Relaxed point defects in In4PSbAs2 (P-42m)

Each is one defect in a periodic cell, named by the atoms that it adds and removes. Nearby atoms may have rearranged, and its site needn't be the most stable one. Unless it was free, the lattice is the bulk crystal's, which may come from another functional.

Sb in place of one In atom (As24In47P12Sb13, charge +2), loosely relaxed in r2SCAN:
96
Lattice="-6.1745 -6.1745 12.3341 -6.1745 -12.3491 -6.1671 6.1745 -12.3491 6.1671" pbc="T T T"
P -6.173 -12.347 -6.116
Sb -4.687 -10.863 -4.594
As -3.114 -12.396 -3.055
In -4.795 -13.875 -1.513
P -0.018 -18.514 0.009
Sb -3.089 -15.439 0.01
P -6.198 -12.382 0.048
P -0.013 -12.372 0.007
Sb -3.104 -9.29 0.033
P -0.016 -6.2 0.014
In -1.511 -19.979 1.515
In -4.721 -17.07 1.566
In 1.449 -17.045 1.574
In -7.675 -13.857 1.599
In -1.481 -13.821 1.585
In -4.726 -10.901 1.603
In 1.454 -10.881 1.579
In -1.477 -7.655 1.586
In 1.448 -4.742 1.579
As -0.037 -21.647 3.103
As -3.084 -18.542 3.098
As 3.078 -18.515 3.09
As -6.184 -15.457 3.121
As -0.01 -15.442 3.099
As -3.101 -12.368 3.105
As 3.084 -12.367 3.103
As -6.185 -9.278 3.104
As -0.016 -9.281 3.102
As -3.103 -6.195 3.091
As 3.073 -6.197 3.099
As -0.021 -3.134 3.105
In -1.521 -23.333 4.649
In -4.703 -20.023 4.604
In 1.515 -19.985 4.629
In -7.618 -17.144 4.579
In -1.47 -17.062 4.609
In -4.71 -13.827 4.63
In 1.451 -13.818 4.618
In -1.484 -10.894 4.619
In -4.717 -7.653 4.617
In 1.446 -7.652 4.607
In -1.497 -4.744 4.625
Sb -9.246 -15.423 6.128
Sb -3.069 -21.625 6.175
P -6.16 -18.549 6.179
P -0.004 -18.545 6.162
Sb -3.09 -15.458 6.178
Sb 3.09 -15.435 6.169
P -6.199 -12.37 6.188
P -0.02 -12.367 6.183
Sb -3.11 -9.286 6.179
Sb 3.049 -9.286 6.185
P -0.014 -6.198 6.186
Sb -3.098 -3.107 6.177
In -4.718 -23.242 7.729
In -7.626 -20.037 7.69
In -1.464 -20.001 7.748
In -4.696 -17.073 7.741
In 1.469 -17.064 7.735
In -1.483 -13.831 7.747
In 1.424 -10.897 7.749
In -1.482 -7.675 7.733
In 4.663 -13.859 7.813
In -7.628 -13.807 7.802
In -4.721 -10.887 7.758
As -3.101 -6.19 9.242
As -3.1 -24.718 9.282
As -6.179 -21.619 9.267
As -3.09 -18.544 9.26
As -6.16 -15.454 9.26
As -0.012 -15.462 9.251
As -3.101 -12.365 9.264
As 3.04 -12.376 9.269
As -6.193 -9.258 9.276
As -0.018 -9.276 9.272
In -4.791 -26.144 10.746
In -7.669 -23.234 10.763
In -1.478 -23.235 10.786
In -4.707 -19.997 10.778
In -1.474 -17.07 10.771
In -7.623 -17.016 10.801
In 1.432 -13.853 10.792
In -4.703 -13.823 10.793
In -7.64 -10.889 10.791
In -1.476 -10.905 10.773
In -4.666 -7.67 10.768
Sb -3.097 -21.623 12.347
P -0.014 -18.54 12.342
Sb -3.096 -15.464 12.341
P -0.014 -12.366 12.35
Sb -3.102 -9.305 12.353
In -1.479 -19.996 13.905
In 1.451 -17.069 13.889
In -1.499 -13.826 13.896
As -0.014 -15.449 15.407
In -1.498 -17.015 16.927

One As vacancy (As23In48P12Sb12, charge +3), relaxed in r2SCAN:
95
Lattice="-6.1745 -6.1745 12.3341 -6.1745 -12.3491 -6.1671 6.1745 -12.3491 6.1671" pbc="T T T"
In -5.137 -10.569 -4.934
In -5.144 -14.134 -1.248
P -6.175 -18.495 -0.01
Sb -3.026 -15.376 -0.041
Sb -3.136 -9.318 -0.046
P 0.004 -6.176 0.003
P -6.275 -12.313 0.065
In -1.522 -19.934 1.534
In -4.708 -17.008 1.526
In 1.465 -17.043 1.547
In -1.477 -7.664 1.541
In -7.712 -13.854 1.628
In -1.462 -13.778 1.613
In -4.696 -10.918 1.606
In 1.535 -10.844 1.629
In 1.472 -4.744 1.597
As -3.118 -6.218 3.049
As -0.106 -3.124 3.02
As -6.18 -21.584 3.091
As -0.089 -21.568 3.129
As -3.072 -18.448 3.058
As -6.158 -15.43 3.092
As 0.013 -15.433 3.069
As 3.089 -12.388 3.086
As -3.078 -12.346 3.121
As -6.159 -9.282 3.08
As -0.004 -9.255 3.082
As 3.087 -6.198 3.09
In -4.632 -19.99 4.521
In -7.632 -17.086 4.548
In -1.562 -23.245 4.6
In 1.492 -19.955 4.564
In -1.433 -17.034 4.605
In -4.695 -13.823 4.62
In 1.454 -13.813 4.613
In -1.457 -10.859 4.618
In -4.711 -7.659 4.613
In 1.449 -7.632 4.608
In -1.542 -4.763 4.597
P -6.065 -18.475 6.105
Sb 3.062 -15.465 6.149
P 6.072 -12.39 6.102
P -6.184 -24.675 6.183
Sb -9.321 -21.55 6.221
Sb -3.097 -21.595 6.187
P 0.014 -18.544 6.15
Sb -9.192 -15.492 6.208
Sb -3.039 -15.412 6.166
P -6.158 -12.363 6.183
P -0.001 -12.343 6.169
Sb -3.077 -9.256 6.174
Sb 3.064 -9.25 6.173
In -7.201 -20.297 7.41
In -4.659 -23.281 7.731
In -1.432 -20.01 7.72
In -4.589 -17.064 7.725
In 1.449 -17.058 7.728
In 4.591 -13.794 7.722
In -4.697 -10.864 7.733
In 1.431 -10.856 7.724
In -1.455 -7.629 7.716
In -7.645 -13.778 7.759
In -1.448 -13.79 7.754
As -3.013 -18.524 9.25
As -6.063 -15.39 9.198
As -3.083 -6.161 9.216
As -6.172 -27.782 9.266
As -3.088 -24.715 9.311
As -6.076 -21.638 9.319
As 0.004 -15.435 9.253
As -3.057 -12.297 9.263
As 3.024 -12.34 9.252
As -6.159 -9.262 9.264
In -7.649 -23.263 10.741
In -4.696 -7.6 10.721
In -4.705 -26.197 10.807
In -1.435 -23.236 10.782
In -4.586 -19.973 10.778
In -1.433 -17.039 10.789
In -4.631 -13.757 10.792
In 1.436 -13.815 10.786
In -7.625 -10.87 10.775
In -1.47 -10.826 10.803
In -7.196 -16.741 11.085
P -6.173 -24.695 12.331
P 0.01 -18.531 12.338
Sb -3.062 -15.43 12.344
Sb 3.072 -15.438 12.326
Sb -3.045 -21.634 12.352
P -6.066 -18.565 12.395
In -1.442 -19.991 13.901
In 1.451 -17.04 13.891
In -1.452 -13.808 13.904
As -3.079 -24.666 15.411
In -1.543 -17.018 16.88

One Sb vacancy (As24In48P12Sb11, charge +3), relaxed in r2SCAN:
95
Lattice="-6.1745 -6.1745 12.3341 -6.1745 -12.3491 -6.1671 6.1745 -12.3491 6.1671" pbc="T T T"
In -4.93 -11.095 -4.405
In -4.717 -13.826 -1.569
P -6.191 -18.513 0.009
P -0.021 -18.506 0.037
Sb -3.088 -15.413 0.027
P -6.161 -12.341 -0.005
P 0.005 -12.346 0.004
Sb -3.078 -9.262 0.037
P -0.002 -6.179 -0.001
In 1.467 -16.995 1.549
In -7.647 -13.828 1.509
In -1.531 -19.989 1.554
In -4.714 -17.063 1.556
In -1.454 -13.797 1.578
In -4.708 -10.882 1.576
In 1.458 -10.866 1.575
In -1.457 -7.627 1.584
In 1.456 -4.711 1.569
As 0.001 -21.565 3.074
As -3.093 -18.511 3.099
As 3.042 -18.528 3.067
As -6.171 -15.388 3.103
As 0.001 -15.431 3.091
As -3.075 -12.331 3.088
As 3.079 -12.349 3.079
As -6.16 -9.256 3.085
As -0.001 -9.256 3.092
As -3.085 -6.167 3.081
As 3.077 -6.173 3.094
As 0.002 -3.085 3.077
In -7.42 -17.272 4.405
In -1.478 -23.248 4.595
In -4.681 -20.028 4.59
In -1.449 -17.059 4.598
In -4.637 -13.812 4.617
In 1.463 -13.8 4.604
In -1.456 -10.866 4.613
In -4.702 -7.62 4.598
In 1.444 -7.626 4.604
In -1.463 -4.704 4.586
In 1.485 -20.003 4.654
Sb 3.074 -15.453 6.139
P -6.155 -12.336 6.133
P -6.174 -24.703 6.174
Sb -3.059 -21.619 6.187
P -6.149 -18.54 6.204
P 0.009 -18.522 6.169
Sb -3.042 -15.437 6.172
P -0.001 -12.345 6.169
Sb 3.044 -9.257 6.175
Sb -3.093 -9.247 6.161
In -4.721 -23.228 7.721
In -7.645 -20.038 7.719
In -1.451 -19.979 7.741
In -4.643 -17.05 7.721
In 1.471 -17.049 7.738
In -1.447 -13.802 7.741
In 4.67 -13.849 7.739
In -4.679 -10.854 7.749
In 1.443 -10.879 7.741
In -1.467 -7.644 7.733
In -7.413 -13.597 7.94
As -9.218 -18.513 9.241
As -3.082 -12.35 9.248
As 3.082 -12.345 9.24
As -6.185 -9.263 9.242
As -3.036 -24.7 9.26
As -6.165 -21.614 9.263
As -3.074 -18.528 9.258
As -6.152 -15.475 9.252
As 0.007 -15.434 9.25
As -0.011 -9.261 9.262
As -3.137 -6.164 9.272
In -4.936 -25.939 10.557
In -7.68 -23.202 10.759
In -1.463 -23.171 10.78
In -4.71 -19.969 10.764
In -7.643 -17.035 10.815
In -1.455 -17.043 10.762
In -4.679 -13.79 10.789
In 1.459 -13.802 10.755
In -7.625 -10.882 10.771
In -1.464 -10.888 10.767
In -4.708 -7.693 10.789
Sb -3.083 -21.576 12.333
P 0.001 -18.518 12.335
Sb -3.084 -15.454 12.337
Sb 3.087 -15.432 12.299
Sb -3.086 -9.292 12.339
In -1.463 -19.966 13.905
In 1.473 -17.032 13.853
In -1.496 -13.791 13.888
As -0.017 -15.475 15.424
In -1.535 -17.046 16.952
P -0.025 -18.538 18.468
